Relaxed point defects in CoPd9 (P4/mmm)

Each is one defect in a periodic cell, named by the atoms that it adds and removes. Nearby atoms may have rearranged, and its site needn't be the most stable one. Unless it was free, the lattice is the bulk crystal's, which may come from another functional.

One interstitial H atom (Co5HPd45, net moment 26.6 μB), relaxed in r2SCAN with the lattice free:
51
Lattice="5.5089 -2.751 0 2.7598 5.5126 0 0 0 19.3792" pbc="T T T"
Pd 4.134 -1.367 1.699
Pd 1.382 1.371 1.699
Pd 4.128 1.392 1.703
Pd 6.892 1.383 1.71
Pd 4.148 4.124 1.703
Pd 2.758 0.002 3.736
Pd 5.518 0.067 3.704
Pd 2.769 2.733 3.739
Pd 5.507 2.783 3.739
Pd 2.758 5.45 3.704
H 5.513 -1.374 4.742
Pd 4.078 -1.368 5.786
Pd 1.438 1.372 5.786
Pd 4.154 1.388 5.754
Pd 6.892 1.383 5.752
Pd 4.122 4.128 5.754
Pd 5.516 0.009 7.736
Pd 2.766 2.761 7.743
Pd 5.51 2.755 7.743
Pd 2.76 5.508 7.736
Pd 2.758 0.002 7.753
Pd 4.138 -1.378 9.704
Pd 1.378 1.382 9.704
Pd 4.135 1.379 9.709
Pd 6.892 1.383 9.706
Pd 4.141 4.138 9.709
Pd 0.002 0 11.671
Pd 2.758 0.002 11.669
Pd 5.514 0.004 11.671
Pd 2.759 2.757 11.67
Pd 5.517 2.76 11.67
Pd 4.135 -1.372 13.634
Pd 1.381 1.376 13.634
Pd 4.137 1.381 13.632
Pd 6.892 1.383 13.636
Pd 4.138 4.135 13.632
Pd 2.758 0.002 15.612
Pd 5.514 0.006 15.607
Pd 2.761 2.749 15.609
Pd 5.515 2.767 15.609
Pd 2.762 5.511 15.607
Pd 4.138 -1.368 17.634
Pd 1.378 1.372 17.634
Pd 4.132 1.387 17.623
Pd 6.892 1.383 17.608
Pd 4.144 4.13 17.623
Co 2.758 0.002 19.356
Co 5.524 0.037 19.355
Co 2.746 2.761 19.352
Co 5.529 2.756 19.352
Co 2.752 5.479 19.355
